Relaxed surfaces of VCr2 (I4/mmm)

Miller indices refer to the conventional cell with roughly a = 2.9 Å, c = 8.8 Å. A slab's termination, or an adsorbate's site, needn't be the most stable one. Unless it was free, the lattice is the bulk crystal's, which may come from another functional.

A (110) slab with Cl added as an adsorbate (1 Cl, 40 Cr and 20 V atoms), relaxed in r2SCAN with the first 36 atoms held:
61
Lattice="8.2995 0 0 0 8.8905 0 0 0 22.8595" pbc="T T F"
V 2.075 0 5.932
V 6.225 0 5.932
V 0 4.445 5.932
V 4.15 4.445 5.932
Cr 0 1.507 6.037
Cr 4.15 1.507 6.037
Cr 2.075 2.939 6.037
Cr 6.225 2.939 6.037
Cr 2.075 5.952 6.037
Cr 6.225 5.952 6.037
Cr 0 7.384 6.037
Cr 4.15 7.384 6.037
V 0 0 8.113
V 4.15 0 8.113
Cr 2.075 1.479 8.098
Cr 6.225 1.479 8.098
Cr 0 2.967 8.098
Cr 4.15 2.967 8.098
V 2.075 4.445 8.113
V 6.225 4.445 8.113
Cr 0 5.924 8.098
Cr 4.15 5.924 8.098
Cr 2.075 7.412 8.098
Cr 6.225 7.412 8.098
V 2.075 0 10.18
V 6.225 0 10.18
Cr 0 1.494 10.18
Cr 4.15 1.494 10.18
Cr 2.075 2.951 10.18
Cr 6.225 2.951 10.18
V 0 4.445 10.18
V 4.15 4.445 10.18
Cr 2.075 5.939 10.18
Cr 6.225 5.939 10.18
Cr 0 7.397 10.18
Cr 4.15 7.397 10.18
V 0 0 12.234
V 4.15 0 12.234
Cr 2.075 1.473 12.257
Cr 6.225 1.483 12.26
Cr 0.006 2.966 12.273
Cr 4.144 2.967 12.273
V 2.075 4.445 12.257
V 6.225 4.445 12.26
Cr 0.006 5.924 12.273
Cr 4.144 5.924 12.273
Cr 2.075 7.418 12.257
Cr 6.225 7.408 12.26
Cr 0.002 1.498 14.311
Cr 4.148 1.498 14.311
Cr 2.075 2.941 14.337
Cr 6.225 2.944 14.32
Cr 6.225 5.947 14.32
Cr 2.075 5.95 14.337
Cr 0.002 7.393 14.311
Cr 4.148 7.393 14.311
V 2.075 0 14.399
V 6.225 0 14.42
V 0.01 4.445 14.48
V 4.139 4.445 14.48
Cl 2.076 4.445 16.193

A (110) slab with Cl added as an adsorbate (1 Cl, 40 Cr and 20 V atoms, net moment 0.2 μB), relaxed in r2SCAN with the first 36 atoms held:
61
Lattice="8.2995 0 0 0 8.8905 0 0 0 22.8595" pbc="T T F"
V 2.075 0 5.932
V 6.225 0 5.932
V 0 4.445 5.932
V 4.15 4.445 5.932
Cr 0 1.507 6.037
Cr 4.15 1.507 6.037
Cr 2.075 2.939 6.037
Cr 6.225 2.939 6.037
Cr 2.075 5.952 6.037
Cr 6.225 5.952 6.037
Cr 0 7.384 6.037
Cr 4.15 7.384 6.037
V 0 0 8.113
V 4.15 0 8.113
Cr 2.075 1.479 8.098
Cr 6.225 1.479 8.098
Cr 0 2.967 8.098
Cr 4.15 2.967 8.098
V 2.075 4.445 8.113
V 6.225 4.445 8.113
Cr 0 5.924 8.098
Cr 4.15 5.924 8.098
Cr 2.075 7.412 8.098
Cr 6.225 7.412 8.098
V 2.075 0 10.18
V 6.225 0 10.18
Cr 0 1.494 10.18
Cr 4.15 1.494 10.18
Cr 2.075 2.951 10.18
Cr 6.225 2.951 10.18
V 0 4.445 10.18
V 4.15 4.445 10.18
Cr 2.075 5.939 10.18
Cr 6.225 5.939 10.18
Cr 0 7.397 10.18
Cr 4.15 7.397 10.18
V 2.081 4.447 12.238
V 6.225 4.442 12.236
Cr 2.078 7.407 12.249
V 4.15 0.001 12.253
V 8.298 0.006 12.262
Cr 2.071 1.474 12.28
Cr 6.229 1.483 12.269
Cr 0.003 2.964 12.28
Cr 4.147 2.968 12.264
Cr 0.003 5.92 12.259
Cr 4.152 5.924 12.255
Cr 6.226 7.412 12.256
Cr 4.198 1.493 14.328
Cr 2.112 2.946 14.336
Cr 6.219 2.953 14.319
Cr 2.092 5.977 14.307
Cr 6.233 5.953 14.312
Cr 0.002 7.382 14.303
Cr 4.154 7.385 14.321
Cr 8.254 1.505 14.373
V 0.007 4.467 14.396
V 4.142 4.467 14.409
V 6.223 8.885 14.423
V 2.073 8.834 14.475
Cl 1.567 1.52 16.221

A (110) slab with Cl added as an adsorbate (1 Cl, 40 Cr and 20 V atoms, net moment 0.2 μB), relaxed in r2SCAN with the first 36 atoms held:
61
Lattice="8.2995 0 0 0 8.8905 0 0 0 22.8595" pbc="T T F"
V 2.075 0 5.932
V 6.225 0 5.932
V 0 4.445 5.932
V 4.15 4.445 5.932
Cr 0 1.507 6.037
Cr 4.15 1.507 6.037
Cr 2.075 2.939 6.037
Cr 6.225 2.939 6.037
Cr 2.075 5.952 6.037
Cr 6.225 5.952 6.037
Cr 0 7.384 6.037
Cr 4.15 7.384 6.037
V 0 0 8.113
V 4.15 0 8.113
Cr 2.075 1.479 8.098
Cr 6.225 1.479 8.098
Cr 0 2.967 8.098
Cr 4.15 2.967 8.098
V 2.075 4.445 8.113
V 6.225 4.445 8.113
Cr 0 5.924 8.098
Cr 4.15 5.924 8.098
Cr 2.075 7.412 8.098
Cr 6.225 7.412 8.098
V 2.075 0 10.18
V 6.225 0 10.18
Cr 0 1.494 10.18
Cr 4.15 1.494 10.18
Cr 2.075 2.951 10.18
Cr 6.225 2.951 10.18
V 0 4.445 10.18
V 4.15 4.445 10.18
Cr 2.075 5.939 10.18
Cr 6.225 5.939 10.18
Cr 0 7.397 10.18
Cr 4.15 7.397 10.18
V 4.15 0.005 12.239
Cr 0 5.932 12.238
V 0 8.884 12.226
Cr 2.073 1.48 12.274
Cr 6.226 1.48 12.274
Cr 0 2.971 12.273
Cr 4.15 2.963 12.286
V 2.076 4.44 12.26
V 6.224 4.44 12.26
Cr 4.15 5.921 12.257
Cr 2.077 7.413 12.254
Cr 6.222 7.413 12.254
Cr 0 1.473 14.309
Cr 4.15 1.5 14.331
Cr 2.078 5.954 14.308
Cr 6.222 5.954 14.308
Cr 0 7.361 14.296
Cr 4.15 7.382 14.309
Cr 2.086 2.945 14.382
Cr 6.213 2.945 14.382
V 4.15 4.44 14.432
V 0 4.535 14.444
V 2.06 8.866 14.398
V 6.239 8.866 14.398
Cl 0 2.936 16.196

A (110) slab with OH added as an adsorbate (40 Cr, 1 H, 1 O and 20 V atoms, net moment 0.1 μB), relaxed in r2SCAN with the first 36 atoms held:
62
Lattice="8.2995 0 0 0 8.8905 0 0 0 22.8595" pbc="T T F"
V 2.075 0 5.932
V 6.225 0 5.932
V 0 4.445 5.932
V 4.15 4.445 5.932
Cr 0 1.507 6.037
Cr 4.15 1.507 6.037
Cr 2.075 2.939 6.037
Cr 6.225 2.939 6.037
Cr 2.075 5.952 6.037
Cr 6.225 5.952 6.037
Cr 0 7.384 6.037
Cr 4.15 7.384 6.037
V 0 0 8.113
V 4.15 0 8.113
Cr 2.075 1.479 8.098
Cr 6.225 1.479 8.098
Cr 0 2.967 8.098
Cr 4.15 2.967 8.098
V 2.075 4.445 8.113
V 6.225 4.445 8.113
Cr 0 5.924 8.098
Cr 4.15 5.924 8.098
Cr 2.075 7.412 8.098
Cr 6.225 7.412 8.098
V 2.075 0 10.18
V 6.225 0 10.18
Cr 0 1.494 10.18
Cr 4.15 1.494 10.18
Cr 2.075 2.951 10.18
Cr 6.225 2.951 10.18
V 0 4.445 10.18
V 4.15 4.445 10.18
Cr 2.075 5.939 10.18
Cr 6.225 5.939 10.18
Cr 0 7.397 10.18
Cr 4.15 7.397 10.18
V 4.152 0.004 12.24
V 8.291 0 12.242
Cr 2.073 1.483 12.28
Cr 6.229 1.474 12.263
Cr 0.003 2.973 12.271
Cr 4.145 2.961 12.261
V 2.078 4.442 12.261
V 6.224 4.447 12.255
Cr 4.149 5.926 12.258
Cr 8.294 5.929 12.252
Cr 2.071 7.417 12.258
Cr 6.223 7.412 12.257
Cr 4.151 1.495 14.323
Cr 6.152 2.953 14.306
Cr 2.064 5.957 14.303
Cr 6.215 5.951 14.338
Cr 4.144 7.378 14.321
Cr 8.274 7.357 14.317
Cr 8.261 1.533 14.361
Cr 2.139 2.937 14.36
V 4.14 4.449 14.423
V 2.061 8.868 14.383
V 6.243 8.881 14.417
V 0.004 4.473 14.484
O 0.607 2.971 15.705
H 0.675 2.904 16.662

A (110) slab with OH added as an adsorbate (40 Cr, 1 H, 1 O and 20 V atoms, net moment 0.8 μB), relaxed in r2SCAN with the first 36 atoms held:
62
Lattice="8.2995 0 0 0 8.8905 0 0 0 22.8595" pbc="T T F"
V 2.075 0 5.932
V 6.225 0 5.932
V 0 4.445 5.932
V 4.15 4.445 5.932
Cr 0 1.507 6.037
Cr 4.15 1.507 6.037
Cr 2.075 2.939 6.037
Cr 6.225 2.939 6.037
Cr 2.075 5.952 6.037
Cr 6.225 5.952 6.037
Cr 0 7.384 6.037
Cr 4.15 7.384 6.037
V 0 0 8.113
V 4.15 0 8.113
Cr 2.075 1.479 8.098
Cr 6.225 1.479 8.098
Cr 0 2.967 8.098
Cr 4.15 2.967 8.098
V 2.075 4.445 8.113
V 6.225 4.445 8.113
Cr 0 5.924 8.098
Cr 4.15 5.924 8.098
Cr 2.075 7.412 8.098
Cr 6.225 7.412 8.098
V 2.075 0 10.18
V 6.225 0 10.18
Cr 0 1.494 10.18
Cr 4.15 1.494 10.18
Cr 2.075 2.951 10.18
Cr 6.225 2.951 10.18
V 0 4.445 10.18
V 4.15 4.445 10.18
Cr 2.075 5.939 10.18
Cr 6.225 5.939 10.18
Cr 0 7.397 10.18
Cr 4.15 7.397 10.18
Cr 8.295 2.973 12.245
V 2.076 4.445 12.237
V 6.222 4.445 12.237
Cr 8.295 5.917 12.245
V 0.001 0 12.251
V 4.157 0 12.258
Cr 2.069 1.476 12.276
Cr 6.236 1.483 12.273
Cr 4.152 2.962 12.264
Cr 4.152 5.928 12.264
Cr 2.069 7.414 12.276
Cr 6.236 7.408 12.273
Cr 4.154 1.501 14.329
Cr 2.065 2.944 14.308
Cr 6.234 2.943 14.32
Cr 2.065 5.946 14.308
Cr 6.234 5.948 14.32
Cr 4.154 7.39 14.329
V 6.235 0 14.443
Cr 8.287 1.513 14.37
V 4.151 4.445 14.418
V 8.287 4.445 14.38
Cr 8.287 7.378 14.37
V 2.066 0 14.463
O 0.276 0 15.694
H 0.266 0 16.655

A (110) slab (40 Cr and 20 V atoms), relaxed in r2SCAN with the first 36 atoms held:
60
Lattice="8.2995 0 0 0 8.8905 0 0 0 22.8595" pbc="T T F"
V 2.075 0 5.932
V 6.225 0 5.932
V 0 4.445 5.932
V 4.15 4.445 5.932
Cr 0 1.507 6.037
Cr 4.15 1.507 6.037
Cr 2.075 2.939 6.037
Cr 6.225 2.939 6.037
Cr 2.075 5.952 6.037
Cr 6.225 5.952 6.037
Cr 0 7.384 6.037
Cr 4.15 7.384 6.037
V 0 0 8.113
V 4.15 0 8.113
Cr 2.075 1.479 8.098
Cr 6.225 1.479 8.098
Cr 0 2.967 8.098
Cr 4.15 2.967 8.098
V 2.075 4.445 8.113
V 6.225 4.445 8.113
Cr 0 5.924 8.098
Cr 4.15 5.924 8.098
Cr 2.075 7.412 8.098
Cr 6.225 7.412 8.098
V 2.075 0 10.18
V 6.225 0 10.18
Cr 0 1.494 10.18
Cr 4.15 1.494 10.18
Cr 2.075 2.951 10.18
Cr 6.225 2.951 10.18
V 0 4.445 10.18
V 4.15 4.445 10.18
Cr 2.075 5.939 10.18
Cr 6.225 5.939 10.18
Cr 0 7.397 10.18
Cr 4.15 7.397 10.18
V -0.001 0 12.247
V 4.149 0 12.247
V 2.075 4.446 12.249
V 6.223 4.446 12.248
Cr 2.074 1.479 12.263
Cr 6.224 1.478 12.262
Cr 4.15 2.967 12.262
Cr 8.298 2.969 12.265
Cr 4.149 5.923 12.262
Cr 8.299 5.923 12.263
Cr 2.074 7.412 12.262
Cr 6.223 7.412 12.262
Cr 4.149 1.504 14.325
Cr 8.296 1.51 14.329
Cr 2.077 2.939 14.328
Cr 6.219 2.94 14.325
Cr 2.074 5.952 14.325
Cr 6.222 5.952 14.327
Cr 4.148 7.384 14.328
Cr 8.298 7.383 14.325
V 2.072 0 14.426
V 6.224 0 14.426
V 4.148 4.445 14.427
V 8.298 4.446 14.431
